Relaxed point defects in Ga3AlP4 (P-43m)

Each is one defect in a periodic cell, named by the atoms that it adds and removes. Nearby atoms may have rearranged, and its site needn't be the most stable one. Unless it was free, the lattice is the bulk crystal's, which may come from another functional.

One P vacancy (Al8Ga24P31, charge -3), loosely relaxed in r2SCAN+rVV10:
63
Lattice="10.8923 0 0 0 10.8923 0 0 0 10.8923" pbc="T T T"
Al 5.421 0.019 0.015
Al 10.879 5.46 0.007
Ga 8.257 8.262 0.041
Al 0.65 0.563 0.556
P 3.957 3.968 1.273
P 6.819 6.803 1.332
P 6.823 1.365 1.361
P 9.531 4.092 1.368
P 1.357 6.83 1.365
P 4.105 9.513 1.388
P 9.688 9.68 1.353
Ga 0.117 2.437 2.434
Ga 2.385 10.856 2.44
Ga 5.363 2.688 2.684
Ga 2.697 5.385 2.689
Ga 8.151 5.417 2.693
Ga 5.463 8.144 2.701
Ga 8.203 10.873 2.735
Ga 10.868 8.194 2.75
P 3.956 1.276 3.963
P 1.305 3.997 3.993
P 9.53 1.373 4.087
P 6.757 4.059 4.057
P 4.07 6.776 4.059
P 9.5 6.787 4.08
P 1.351 9.498 4.146
P 6.803 9.513 4.091
Al 5.392 0.002 5.398
Ga 2.698 2.694 5.381
Ga 8.151 2.694 5.415
Al 0.002 5.403 5.399
Al 5.432 5.436 5.431
Al 10.878 0.012 5.455
Ga 2.72 8.142 5.452
Ga 8.187 8.178 5.466
P 6.817 1.334 6.8
P 1.358 1.37 6.825
P 4.071 4.064 6.772
P 9.5 4.083 6.783
P 1.329 6.811 6.806
P 6.8 6.81 6.804
P 4.088 9.515 6.81
P 9.546 9.542 6.848
Ga 5.462 2.705 8.141
Ga 2.721 5.458 8.137
Ga 10.869 2.753 8.189
Ga 8.186 5.472 8.172
Ga 5.481 8.194 8.192
Ga 2.735 10.883 8.202
Ga 8.258 0.048 8.259
Ga 0.066 8.257 8.253
P 4.104 1.391 9.509
P 1.352 4.149 9.494
P 6.802 4.097 9.508
P 4.087 6.814 9.512
P 9.545 6.852 9.537
P 6.833 9.569 9.564
P 9.687 1.361 9.677
P 1.344 9.69 9.686
Ga 2.382 2.443 10.848
Ga 8.201 2.742 10.87
Al 5.393 5.403 10.891
Ga 2.735 8.207 10.881

One P vacancy (Al8Ga24P31, charge +1), loosely relaxed in r2SCAN+rVV10:
63
Lattice="10.8923 0 0 0 10.8923 0 0 0 10.8923" pbc="T T T"
Ga 2.659 2.575 0.045
Al 0.165 0.064 0.064
P 9.498 4.111 1.334
P 6.799 6.822 1.346
P 4.079 9.534 1.324
P 6.807 1.355 1.351
P 4.04 4.023 1.357
P 1.373 6.816 1.352
P 9.593 9.574 1.354
Ga 2.652 0.058 2.56
Ga 5.451 2.72 2.716
Ga 2.734 5.454 2.693
Ga 8.133 5.48 2.741
Ga 0.005 8.169 2.717
Ga 5.438 8.183 2.72
Ga 8.163 10.877 2.691
Ga 10.638 2.973 2.972
P 4.039 1.359 4.015
P 1.356 9.573 4.031
P 9.497 1.335 4.108
P 1.385 4.113 4.109
P 6.791 4.09 4.086
P 4.086 6.805 4.067
P 9.535 6.816 4.079
P 6.812 9.534 4.072
Ga 2.736 2.696 5.446
Al 5.437 5.454 5.449
Ga 2.738 8.186 5.413
Ga 8.171 8.174 5.439
Al 5.43 10.889 5.411
Al 0.021 0 5.454
Ga 8.133 2.744 5.476
Al 10.883 5.481 5.478
P 6.8 1.348 6.818
P 1.374 1.356 6.81
P 4.086 4.07 6.799
P 9.534 4.083 6.813
P 1.375 6.826 6.823
P 6.824 6.799 6.794
P 4.106 9.517 6.784
P 9.544 9.528 6.799
Ga 2.748 10.866 8.143
Ga 0.006 2.72 8.163
Ga 5.439 2.724 8.178
Ga 2.739 5.415 8.181
Ga 8.171 5.444 8.169
Ga 0.004 8.187 8.184
Ga 5.468 8.155 8.15
Ga 8.205 10.877 8.185
P 4.079 1.327 9.529
P 6.813 4.076 9.529
P 4.106 6.787 9.512
P 9.544 6.804 9.525
P 1.395 9.542 9.539
P 6.823 9.523 9.518
P 9.596 1.359 9.572
P 1.353 4.037 9.569
Ga 8.164 2.695 10.874
Al 5.432 5.415 10.885
Al 0.02 5.459 10.891
Ga 2.75 8.147 10.862
Ga 8.203 8.188 10.873
Al 5.461 10.876 10.873

One P vacancy (Al8Ga24P31, charge -1), relaxed in r2SCAN+rVV10:
63
Lattice="10.8923 0 0 0 10.8923 0 0 0 10.8923" pbc="T T T"
Al 0.003 5.408 0.021
Ga 8.224 8.19 0.003
Ga 2.76 2.387 0.207
Al 0.07 0.404 0.402
P 9.474 4.098 1.348
P 4.139 9.512 1.321
P 6.814 1.369 1.364
P 4.086 4.034 1.367
P 1.366 6.808 1.354
P 6.815 6.82 1.362
P 9.558 9.592 1.393
Ga 2.758 0.211 2.386
Ga 10.803 2.373 2.373
Ga 2.682 5.378 2.71
Ga 8.184 5.465 2.724
Ga 5.426 8.139 2.726
Ga 0.022 8.198 2.717
Ga 5.494 2.755 2.751
Ga 8.127 10.865 2.764
P 1.267 3.93 3.925
P 1.401 9.666 3.948
P 4.086 1.372 4.031
P 9.472 1.352 4.097
P 6.829 4.123 4.12
P 4.04 6.779 4.072
P 9.554 6.828 4.086
P 6.767 9.497 4.114
Al 0.004 0.027 5.405
Ga 2.682 2.716 5.373
Al 0.022 5.39 5.382
Ga 2.707 8.21 5.395
Al 5.419 0 5.45
Ga 8.182 2.728 5.464
Al 5.42 5.455 5.453
Ga 8.188 8.171 5.461
P 1.365 1.362 6.805
P 6.813 1.365 6.815
P 4.041 4.074 6.776
P 9.556 4.092 6.821
P 1.344 6.814 6.809
P 6.81 6.807 6.803
P 4.059 9.527 6.817
P 9.568 9.545 6.803
Ga 5.429 2.731 8.137
Ga 8.225 0.011 8.187
Ga 0.021 2.724 8.196
Ga 2.706 5.398 8.207
Ga 8.189 5.465 8.165
Ga 0.03 8.244 8.237
Ga 5.45 8.167 8.162
Ga 2.699 10.88 8.205
P 4.139 1.324 9.504
P 6.767 4.121 9.494
P 4.059 6.821 9.523
P 9.57 6.808 9.538
P 6.855 9.516 9.51
P 9.561 1.399 9.591
P 1.403 3.953 9.662
P 1.291 9.703 9.699
Ga 8.126 2.77 10.861
Al 5.418 5.457 10.89
Ga 2.701 8.211 10.876
Al 5.503 10.873 10.868

One P vacancy (Al8Ga24P31, charge -2, atomic moments summing to 0.5 μB), relaxed in r2SCAN+rVV10:
63
Lattice="10.8923 0 0 0 10.8923 0 0 0 10.8923" pbc="T T T"
Al 5.453 0.009 0.003
Ga 2.525 2.443 0.01
Al 10.875 5.449 0.014
Ga 8.263 8.257 0.033
Al 0.488 0.534 0.528
P 3.995 3.979 1.304
P 6.82 6.821 1.337
P 4.115 9.503 1.349
P 6.835 1.36 1.356
P 9.503 4.107 1.366
P 1.357 6.819 1.363
P 9.677 9.672 1.376
Ga 2.526 0.011 2.441
Ga 0.022 2.437 2.434
Ga 5.413 2.695 2.693
Ga 2.689 5.379 2.696
Ga 8.146 5.436 2.704
Ga 5.452 8.145 2.711
Ga 10.876 8.182 2.742
Ga 8.187 10.871 2.751
P 3.994 1.306 3.975
P 1.286 3.978 3.975
P 9.502 1.37 4.102
P 6.767 4.076 4.072
P 4.062 6.775 4.056
P 9.507 6.795 4.084
P 1.355 9.545 4.082
P 6.79 9.511 4.098
Al 5.403 0.002 5.418
Al 10.876 0.019 5.444
Ga 2.689 2.699 5.375
Ga 8.146 2.708 5.431
Al 0.007 5.401 5.396
Al 5.426 5.443 5.438
Ga 2.72 8.158 5.426
Ga 8.185 8.179 5.466
P 6.82 1.342 6.818
P 1.357 1.367 6.815
P 4.062 4.061 6.769
P 9.508 4.088 6.789
P 1.338 6.812 6.808
P 6.803 6.81 6.804
P 4.077 9.516 6.806
P 9.551 9.542 6.839
Ga 5.452 2.717 8.142
Ga 10.876 2.747 8.178
Ga 2.72 5.43 8.155
Ga 8.185 5.47 8.172
Ga 0.056 8.25 8.245
Ga 5.472 8.187 8.181
Ga 2.714 10.872 8.194
Ga 8.262 0.035 8.254
P 4.115 1.356 9.498
P 1.355 4.087 9.542
P 6.793 4.103 9.507
P 4.077 6.813 9.511
P 9.55 6.844 9.537
P 6.843 9.553 9.55
P 9.677 1.38 9.667
P 1.322 9.691 9.686
Ga 8.187 2.754 10.868
Al 5.403 5.421 10.889
Ga 2.713 8.198 10.868

One Ga vacancy (Al8Ga23P32, charge -3), loosely relaxed in r2SCAN+rVV10:
63
Lattice="10.8923 0 0 0 10.8923 0 0 0 10.8923" pbc="T T T"
Al 5.437 0.017 0.015
Ga 8.221 2.79 0.037
Al 5.437 5.445 0.007
Al 10.828 5.404 0.041
Ga 2.709 8.176 0.01
Al 0.046 0.081 0.078
Ga 2.638 2.661 0.076
P 6.828 1.361 1.358
P 9.656 3.964 1.429
P 4.073 4.083 1.36
P 1.362 6.79 1.36
P 6.816 6.802 1.36
P 4.068 9.547 1.372
P 9.529 9.538 1.358
P 1.192 1.519 1.518
Ga 8.246 5.365 2.636
Ga 2.638 0.078 2.659
Ga 5.452 2.721 2.717
Ga 0.007 8.17 2.717
Ga 5.45 8.175 2.711
Ga 8.221 0.039 2.786
Ga 2.677 5.394 2.787
P 9.656 1.43 3.962
P 1.28 3.985 3.982
P 4.074 1.364 4.08
P 6.832 4.076 4.077
P 4.097 6.807 4.078
P 9.547 6.778 4.065
P 1.356 9.544 4.089
P 6.804 9.529 4.09
Al 5.437 0.009 5.441
Al 10.83 0.044 5.401
Ga 8.247 2.635 5.365
Ga 2.678 2.79 5.391
Al 0.078 5.389 5.386
Al 5.463 5.433 5.43
Ga 8.192 8.149 5.419
Ga 2.722 8.171 5.432
P 1.363 1.363 6.788
P 6.814 1.361 6.8
P 4.097 4.082 6.804
P 9.549 4.068 6.775
P 1.363 6.806 6.803
P 6.82 6.801 6.799
P 4.08 9.534 6.813
P 9.535 9.521 6.803
Ga 8.192 5.421 8.146
Ga 2.709 0.013 8.174
Ga 8.177 -0.001 8.168
Ga 0.007 2.72 8.167
Ga 5.45 2.714 8.172
Ga 2.721 5.434 8.167
Ga 0.014 8.177 8.173
Ga 5.454 8.165 8.161
P 4.068 1.375 9.546
P 9.528 1.362 9.536
P 1.356 4.093 9.542
P 6.803 4.094 9.527
P 4.08 6.816 9.53
P 9.535 6.806 9.517
P 6.795 9.539 9.536
P 1.344 9.558 9.555
Ga 8.176 8.17 10.888

One Ga vacancy (Al8Ga23P32, charge -2, atomic moments summing to 0.5 μB), relaxed in r2SCAN+rVV10:
63
Lattice="10.8923 0 0 0 10.8923 0 0 0 10.8923" pbc="T T T"
Al 5.433 0.005 0.004
Ga 8.211 2.699 0.04
Al 0.021 5.423 0.036
Al 5.448 5.432 0.015
Ga 8.192 8.165 0.008
Al 0.063 0.07 0.083
Ga 2.653 2.641 0.074
P 6.813 1.339 1.373
P 4.07 4.079 1.356
P 9.571 4.062 1.398
P 1.392 6.813 1.363
P 6.81 6.81 1.367
P 4.075 9.542 1.37
P 9.529 9.547 1.365
P 1.214 1.507 1.499
Ga 2.639 0.065 2.642
Ga 5.448 2.728 2.716
Ga 8.194 5.417 2.707
Ga 0.005 8.175 2.714
Ga 5.446 8.182 2.726
Ga 8.213 0.03 2.797
Ga 2.703 5.414 2.772
P 9.625 1.449 3.949
P 1.281 4.051 3.975
P 4.069 1.355 4.059
P 6.819 4.076 4.093
P 4.098 6.812 4.085
P 9.54 6.8 4.081
P 6.8 9.531 4.096
P 1.351 9.553 4.078
Al 5.431 0.011 5.443
Al 10.825 0.055 5.377
Ga 8.232 2.632 5.37
Ga 2.665 2.758 5.354
Al 0.054 5.411 5.398
Al 5.451 5.435 5.445
Ga 2.711 8.175 5.427
Ga 8.18 8.162 5.437
P 1.351 1.368 6.77
P 6.815 1.359 6.803
P 4.078 4.065 6.793
P 9.545 4.062 6.766
P 1.362 6.804 6.807
P 6.828 6.787 6.816
P 4.076 9.529 6.81
P 9.54 9.529 6.802
Ga 2.705 0.015 8.161
Ga 0.009 2.726 8.161
Ga 5.449 2.699 8.171
Ga 2.721 5.426 8.163
Ga 8.208 5.405 8.159
Ga 0.022 8.177 8.175
Ga 5.457 8.162 8.165
Ga 8.18 10.889 8.167
P 9.552 1.348 9.534
P 4.068 1.37 9.536
P 1.375 4.072 9.545
P 6.823 4.073 9.543
P 4.09 6.798 9.529
P 9.548 6.792 9.534
P 6.811 9.529 9.542
P 1.345 9.559 9.548
Ga 2.728 8.187 10.882

One Al vacancy (Al7Ga24P32, charge -3), loosely relaxed in r2SCAN+rVV10:
63
Lattice="10.8923 0 0 0 10.8923 0 0 0 10.8923" pbc="T T T"
Al 5.438 0.003 0.001
Al 5.437 5.455 -0.001
Al 10.888 5.455 0.001
Ga 2.675 2.673 0.059
Ga 8.22 8.217 0.06
P 1.278 1.233 1.231
P 9.658 9.615 1.231
P 6.838 1.345 1.343
P 9.547 4.054 1.344
P 4.091 4.079 1.362
P 1.361 6.821 1.36
P 6.812 6.802 1.362
P 4.071 9.53 1.359
Ga 0.087 2.646 2.646
Ga 8.245 10.806 2.646
Ga 2.674 0.06 2.67
Ga 5.473 2.702 2.701
Ga 2.716 5.447 2.714
Ga 8.19 5.42 2.7
Ga 5.445 8.176 2.714
Ga 10.83 8.217 2.67
P 9.547 1.346 4.054
P 4.089 1.364 4.076
P 1.352 4.085 4.084
P 6.807 4.086 4.084
P 4.079 6.813 4.088
P 9.529 6.802 4.078
P 1.35 9.54 4.073
P 6.806 9.54 4.084
Ga 2.716 2.715 5.445
Ga 8.189 2.702 5.419
Al 5.443 5.45 5.448
Ga 2.707 8.186 5.445
Ga 8.176 8.177 5.444
Al 5.436 0.001 5.451
Al 10.888 0.003 5.453
Al -0.001 5.455 5.452
P 1.361 1.361 6.821
P 6.81 1.363 6.799
P 4.078 4.09 6.811
P 9.529 4.081 6.799
P 1.35 6.825 6.823
P 6.803 6.814 6.811
P 4.068 9.543 6.824
P 9.531 9.53 6.821
Ga 8.219 0.063 8.214
Ga 5.445 2.717 8.173
Ga 10.829 2.673 8.215
Ga 2.707 5.447 8.184
Ga 8.175 5.446 8.174
Ga 5.446 8.186 8.184
Ga 0.068 8.254 8.253
Ga 2.638 10.825 8.253
P 4.072 1.362 9.528
P 1.35 4.074 9.539
P 6.805 4.086 9.539
P 4.067 6.825 9.542
P 9.529 6.821 9.528
P 6.819 9.542 9.539
P 9.658 1.234 9.612
P 1.18 9.713 9.712
Ga 8.245 2.648 10.804
Ga 2.638 8.254 10.823

One Al vacancy (Al7Ga24P32, charge -2, atomic moments summing to 0.5 μB), relaxed in r2SCAN+rVV10:
63
Lattice="10.8923 0 0 0 10.8923 0 0 0 10.8923" pbc="T T T"
Al 5.437 0.01 0
Al 5.431 5.462 0.012
Al 10.882 5.455 0
Ga 2.687 2.685 0.062
Ga 8.207 8.205 0.063
P 1.26 1.282 1.221
P 9.611 9.631 1.222
P 1.36 6.826 1.345
P 4.065 9.532 1.345
P 6.825 1.347 1.367
P 4.091 4.084 1.368
P 9.545 4.067 1.367
P 6.809 6.801 1.368
Ga 2.66 0.051 2.638
Ga 10.842 8.231 2.638
Ga 0.087 2.668 2.661
Ga 5.46 2.709 2.718
Ga 8.183 5.431 2.718
Ga 2.713 5.452 2.713
Ga 5.44 8.18 2.712
Ga 8.224 10.804 2.661
P 9.546 1.345 4.038
P 4.078 1.352 4.071
P 1.358 4.09 4.092
P 6.819 4.073 4.101
P 4.081 6.812 4.085
P 9.54 6.813 4.071
P 6.801 9.534 4.092
P 1.341 9.551 4.051
Al 10.885 0.007 5.441
Ga 2.722 2.713 5.441
Ga 8.207 2.685 5.431
Ga 2.703 8.189 5.427
Ga 8.179 8.17 5.441
Al 5.446 5.445 5.452
Al 0.013 5.459 5.455
Al 5.433 10.879 5.455
P 1.38 1.341 6.814
P 6.826 1.347 6.817
P 4.091 4.073 6.817
P 9.544 4.066 6.816
P 1.357 6.828 6.816
P 6.819 6.801 6.817
P 4.064 9.534 6.816
P 9.55 9.513 6.814
Ga 0.031 2.688 8.206
Ga 5.452 2.7 8.187
Ga 8.192 5.439 8.187
Ga 2.722 5.454 8.169
Ga 5.438 8.17 8.169
Ga 8.205 10.861 8.206
Ga 0.081 8.237 8.25
Ga 2.655 10.811 8.25
P 4.063 1.361 9.533
P 1.377 4.092 9.546
P 6.801 4.091 9.545
P 4.069 6.823 9.538
P 9.53 6.828 9.533
P 6.8 9.515 9.546
P 9.563 1.33 9.564
P 1.196 9.696 9.681
Ga 2.641 8.251 10.812
Ga 8.195 2.697 10.881

One interstitial P atom (Al8Ga24P33, charge +1), relaxed in r2SCAN+rVV10:
65
Lattice="10.8923 0 0 0 10.8923 0 0 0 10.8923" pbc="T T T"
Al 5.603 0.011 0.007
Al 10.854 0.044 0.048
Ga 8.169 2.737 0.012
Ga 2.686 2.789 0.039
Al 5.454 5.428 0.015
Al 10.851 5.437 0.014
Ga 2.691 7.93 0.037
Ga 8.2 8.163 0.006
P 6.828 6.797 1.348
P 1.357 1.385 1.388
P 6.819 1.405 1.407
P 4.077 4.108 1.387
P 9.513 4.083 1.378
P 1.291 6.761 1.435
P 9.519 9.539 1.383
P 4.043 9.568 1.446
Ga 8.168 0.009 2.74
Ga 10.882 2.729 2.733
Ga 8.164 5.444 2.742
Ga 2.684 0.04 2.799
Ga 5.424 2.751 2.751
Ga 2.707 5.425 2.758
Ga 5.494 8.12 2.75
Ga 10.863 8.198 2.761
P 4.078 1.386 4.111
P 9.511 1.376 4.088
P 1.33 4.099 4.098
P 6.789 4.106 4.107
P 4.078 6.802 4.078
P 9.507 6.822 4.103
P 1.337 9.542 4.119
P 6.804 9.535 4.086
Al 5.453 0.014 5.433
Al 10.85 0.014 5.44
Ga 8.163 2.742 5.447
Ga 2.706 2.757 5.424
Ga 2.716 8.158 5.423
Al 5.436 5.467 5.467
Al 10.866 5.456 5.456
Ga 8.144 8.17 5.466
P 6.827 1.348 6.802
P 1.291 1.436 6.761
P 4.078 4.076 6.8
P 9.507 4.104 6.822
P 1.381 6.789 6.792
P 6.771 6.837 6.837
P 4.095 9.52 6.761
P 9.533 9.524 6.809
Ga 2.697 0.052 7.941
Ga 5.493 2.754 8.123
Ga 10.879 8.116 8.118
Ga 8.199 0.005 8.166
Ga 10.861 2.759 8.198
Ga 2.714 5.416 8.157
Ga 8.143 5.467 8.17
Ga 5.416 8.212 8.213
P 9.52 1.381 9.542
P 1.337 4.112 9.544
P 6.807 4.085 9.537
P 4.097 6.753 9.516
P 9.535 6.806 9.525
P 6.861 9.524 9.527
P 4.046 1.439 9.563
P 1.299 9.562 9.559
P 3.322 10.279 10.3

One interstitial P atom (Al8Ga24P33, charge -1), loosely relaxed in r2SCAN+rVV10:
65
Lattice="10.8923 0 0 0 10.8923 0 0 0 10.8923" pbc="T T T"
Al 5.365 10.89 0.029
P 3.225 9.923 0.569
P 6.814 1.407 1.302
P 4.07 4.084 1.332
P 9.506 4.121 1.334
P 1.312 6.754 1.346
P 6.836 6.753 1.314
P 9.52 9.539 1.332
P 1.296 1.455 1.38
P 4.806 9.926 2.157
Ga 8.139 0.012 2.688
Ga 5.436 2.723 2.702
Ga 10.85 2.795 2.7
Ga 2.7 5.414 2.697
Ga 8.172 5.437 2.715
Ga 10.883 8.183 2.685
Ga 2.671 0.075 2.76
Ga 5.591 7.962 2.842
P 9.513 1.389 4.043
P 4.034 1.468 4.129
P 1.323 4.115 4.083
P 6.79 4.095 4.068
P 4.05 6.754 4.089
P 9.52 6.824 4.063
P 1.344 9.539 4.059
P 6.871 9.524 4.135
Al 5.418 0.015 5.391
Al 10.875 0.033 5.414
Ga 8.144 2.717 5.424
Al 5.435 5.446 5.442
Al 10.866 5.469 5.43
Ga 2.714 8.182 5.414
Ga 2.7 2.799 5.46
Ga 8.209 8.194 5.469
P 1.358 1.383 6.778
P 6.778 1.37 6.79
P 4.072 4.124 6.794
P 9.508 4.089 6.78
P 1.343 6.82 6.779
P 6.805 6.826 6.779
P 4.07 9.541 6.774
P 9.502 9.582 6.79
Ga 10.866 2.715 8.14
Ga 5.416 2.76 8.133
Ga 2.689 5.432 8.13
Ga 8.147 5.455 8.14
Ga 5.433 8.185 8.139
Ga 10.823 8.191 8.079
Ga 2.713 0.008 8.157
Ga 8.124 0.022 8.188
P 1.268 9.517 9.416
P 4.093 1.407 9.483
P 9.524 1.368 9.527
P 1.327 4.091 9.503
P 6.806 4.09 9.491
P 4.099 6.745 9.456
P 9.508 6.826 9.485
P 6.744 9.543 9.548
Ga 2.569 7.95 10.692
Al 0.032 0.002 10.885
Ga 2.697 2.725 10.861
Ga 8.172 2.76 10.875
Al 5.439 5.418 10.862
Al 10.848 5.447 10.856
Ga 8.152 8.185 10.861

One interstitial P atom (Al8Ga24P33, charge -3), loosely relaxed in r2SCAN+rVV10:
65
Lattice="10.8923 0 0 0 10.8923 0 0 0 10.8923" pbc="T T T"
Al 5.255 0.002 0.005
Ga 8.168 2.691 0
Al 5.446 5.499 0.037
Al 10.888 5.484 0.005
Ga 8.153 8.212 0.019
P 6.761 1.34 1.342
P 9.585 9.564 1.327
P 1.41 1.378 1.379
P 4.098 4.129 1.396
P 9.554 4.063 1.359
P 6.838 6.815 1.419
P 1.363 6.854 1.36
P 4.28 9.376 1.609
Ga 0.048 2.704 2.707
Ga 5.46 2.734 2.736
Ga 8.2 5.423 2.712
Ga 2.715 5.485 2.737
Ga 10.882 8.193 2.734
Ga 2.812 10.846 2.728
Ga 8.167 10.89 2.693
Ga 5.541 8.088 2.932
P 4.098 1.393 4.129
P 9.553 1.357 4.066
P 1.358 4.081 4.084
P 6.819 4.102 4.104
P 9.518 6.812 4.091
P 1.353 9.548 4.11
P 6.831 9.571 4.141
P 4.069 6.785 4.166
Ga 8.198 2.711 5.425
Al 10.878 5.416 5.418
Ga 8.128 8.182 5.437
Al 5.446 0.035 5.501
Al 10.889 0.003 5.485
Ga 2.717 2.735 5.486
Al 5.447 5.467 5.469
Ga 2.695 8.188 5.482
P 6.838 1.416 6.818
P 9.517 4.089 6.814
P 4.069 4.163 6.787
P 1.321 6.752 6.754
P 6.797 6.823 6.826
P 9.434 9.54 6.756
P 4.061 9.556 6.832
P 1.363 1.359 6.854
Ga 10.594 7.948 7.95
Ga 5.542 2.929 8.089
Ga 8.154 0.017 8.213
Ga 10.883 2.733 8.194
Ga 8.129 5.435 8.185
Ga 2.696 5.48 8.189
Ga 5.425 8.197 8.197
Ga 2.648 10.812 8.274
P 0.989 9.208 9.203
P 4.279 1.609 9.38
P 9.434 6.756 9.542
P 9.585 1.326 9.566
P 1.353 4.109 9.55
P 6.831 4.138 9.573
P 4.062 6.83 9.556
P 6.757 9.574 9.575
P 2.944 10.535 10.539
Ga 2.813 2.729 10.849
Ga 2.644 8.271 10.806
Al 0.247 10.785 10.786

One interstitial P atom (Al8Ga24P33, charge +2, atomic moments summing to 0.5 μB), loosely relaxed in r2SCAN+rVV10:
65
Lattice="10.8923 0 0 0 10.8923 0 0 0 10.8923" pbc="T T T"
Ga 2.935 2.735 0.027
Ga 8.074 2.757 0.044
Al 5.45 5.469 0.019
Al 10.849 5.494 0.046
Ga 2.719 8.145 0.013
Ga 8.155 8.151 0.013
Al 10.878 10.737 0.019
Al 5.453 10.879 0.016
P 6.79 1.343 1.388
P 1.354 1.365 1.422
P 4.122 4.128 1.427
P 9.497 4.092 1.397
P 1.359 6.808 1.381
P 6.804 6.811 1.376
P 4.099 9.498 1.351
P 9.494 9.498 1.403
Ga 5.45 8.154 2.743
Ga 10.884 8.151 2.742
Ga 5.467 2.719 2.751
Ga 10.851 2.758 2.819
Ga 2.704 5.463 2.755
Ga 8.143 5.459 2.752
Ga 2.813 10.794 2.8
Ga 8.145 10.879 2.75
P 9.508 1.344 4.104
P 4.092 1.361 4.092
P 1.36 4.1 4.119
P 6.795 4.089 4.1
P 4.079 6.809 4.101
P 9.52 6.811 4.092
P 1.351 9.519 4.095
P 6.789 9.524 4.107
Ga 2.728 2.72 5.432
Ga 8.144 2.719 5.428
Al 10.877 5.469 5.445
Ga 8.153 8.155 5.446
Al 10.879 10.879 5.442
Al 5.444 5.452 5.453
Ga 2.729 8.169 5.456
Al 5.432 10.878 5.464
P 1.385 1.33 6.781
P 6.804 1.361 6.804
P 4.104 4.051 6.792
P 9.469 4.128 6.773
P 1.357 6.806 6.812
P 6.795 6.81 6.819
P 4.069 9.531 6.828
P 9.546 9.498 6.798
Ga 10.87 2.736 7.959
Ga 2.818 5.502 8.078
Ga 8.096 10.793 8.082
Ga 5.464 2.72 8.168
Ga 8.14 5.463 8.191
Ga 10.884 8.145 8.177
Ga 5.44 8.17 8.169
Ga 2.709 10.877 8.187
P 4.114 1.331 9.51
P 9.473 1.365 9.543
P 1.359 4.126 9.537
P 6.776 4.101 9.536
P 4.083 6.806 9.539
P 9.514 6.809 9.536
P 1.368 9.494 9.528
P 6.803 9.519 9.547
P 0.321 2.403 10.571

One interstitial Ga atom (Al8Ga25P32, charge +3), relaxed in r2SCAN+rVV10:
65
Lattice="10.8923 0 0 0 10.8923 0 0 0 10.8923" pbc="T T T"
Ga 2.719 0.015 0.006
Al 5.588 0.008 0.012
Al 10.763 0.014 0.016
Ga 8.172 2.733 0.006
Ga 2.741 2.882 0.011
Al 0.002 5.461 0.019
Al 5.459 5.456 0.009
P 6.834 6.811 1.347
P 1.358 1.38 1.385
P 6.838 1.392 1.395
P 4.12 4.116 1.4
P 9.522 4.102 1.359
P 1.353 6.799 1.398
P 4.1 9.536 1.366
P 9.52 9.517 1.395
Ga 8.175 0.004 2.735
Ga 5.475 2.745 2.747
Ga 2.73 5.452 2.738
Ga 8.177 5.46 2.748
Ga 0.002 8.17 2.743
Ga 10.797 2.825 2.824
Ga 5.552 8.083 2.812
Ga 2.739 0.006 2.883
P 4.119 1.396 4.116
P 9.525 1.357 4.103
P 1.374 4.102 4.105
P 6.821 4.1 4.102
P 4.084 6.809 4.093
P 9.542 6.817 4.094
P 1.346 9.52 4.12
P 6.818 9.551 4.101
Ga 2.737 8.172 5.445
Ga 8.179 8.168 5.446
Al 0.004 0.015 5.461
Al 5.459 0.01 5.46
Ga 2.729 2.734 5.452
Ga 8.179 2.747 5.46
Al 5.459 5.456 5.454
Al 10.885 5.461 5.466
P 6.837 1.347 6.813
P 1.352 1.394 6.802
P 4.084 4.094 6.805
P 9.543 4.09 6.822
P 1.399 6.806 6.81
P 6.832 6.802 6.805
P 4.125 9.501 6.795
P 9.532 9.546 6.803
Ga 2.735 10.884 8.027
Ga 5.551 2.813 8.079
Ga 10.814 8.081 8.079
Ga 0.005 2.74 8.176
Ga 2.739 5.441 8.175
Ga 8.181 5.446 8.17
Ga 5.484 8.153 8.157
Ga 8.188 10.887 8.183
P 4.106 1.367 9.537
P 9.519 1.394 9.519
P 1.347 4.119 9.526
P 6.818 4.098 9.549
P 4.123 6.792 9.505
P 9.535 6.805 9.547
P 1.347 9.533 9.538
P 6.832 9.514 9.518
Ga 2.733 8.026 10.887
Ga 8.188 8.179 10.89

One interstitial Ga atom (Al8Ga25P32, charge +1), relaxed in r2SCAN+rVV10:
65
Lattice="10.8923 0 0 0 10.8923 0 0 0 10.8923" pbc="T T T"
Al 10.861 5.474 0.006
P 1.35 1.354 1.357
Ga 4.033 1.408 1.414
P 6.863 1.366 1.366
P 4.088 4.093 1.355
P 9.541 4.084 1.359
P 1.36 6.795 1.358
P 6.818 6.799 1.352
P 4.077 9.473 1.366
P 9.536 9.517 1.351
Ga 0.001 2.731 2.733
Ga 2.712 5.443 2.732
Ga 8.2 5.467 2.711
Ga 5.464 8.138 2.733
Ga 10.87 8.137 2.71
Ga 8.199 10.871 2.733
Ga 5.611 2.836 2.831
Ga 2.61 10.724 2.836
P 4.089 1.356 4.093
P 9.541 1.357 4.085
P 1.352 4.092 4.092
P 4.085 6.795 4.085
P 9.529 6.808 4.085
P 6.814 9.522 4.078
P 6.893 4.167 4.168
P 1.276 9.443 4.17
Ga 2.711 2.732 5.442
Ga 8.169 8.167 5.443
Al 5.463 10.873 5.448
Al 10.861 0.006 5.477
Ga 8.199 2.708 5.468
Al 5.437 5.474 5.476
Al 10.883 5.451 5.452
Ga 2.734 8.136 5.468
P 6.816 1.349 6.801
P 1.361 1.358 6.796
P 4.085 4.083 6.796
P 9.53 4.083 6.808
P 1.359 6.805 6.807
P 6.814 6.814 6.815
P 4.094 9.519 6.799
P 9.522 9.521 6.815
Ga 5.464 2.732 8.139
Ga 10.869 2.708 8.138
Ga 2.734 5.466 8.137
Ga 2.71 10.87 8.138
Ga 8.169 5.442 8.167
Ga 0.001 8.165 8.167
Ga 5.449 8.159 8.16
Ga 8.176 10.885 8.16
P 1.277 4.166 9.444
P 9.536 1.349 9.519
P 4.077 1.365 9.474
P 6.813 4.078 9.524
P 4.093 6.8 9.52
P 9.522 6.812 9.522
P 1.363 9.522 9.523
P 6.83 9.505 9.507
Ga 2.61 2.83 10.727
Al 5.497 10.84 10.839
Ga 8.199 2.733 10.871
Al 5.462 5.449 10.875
Ga 2.71 8.138 10.871
Ga 8.177 8.158 10.887
Al 10.886 10.873 10.875
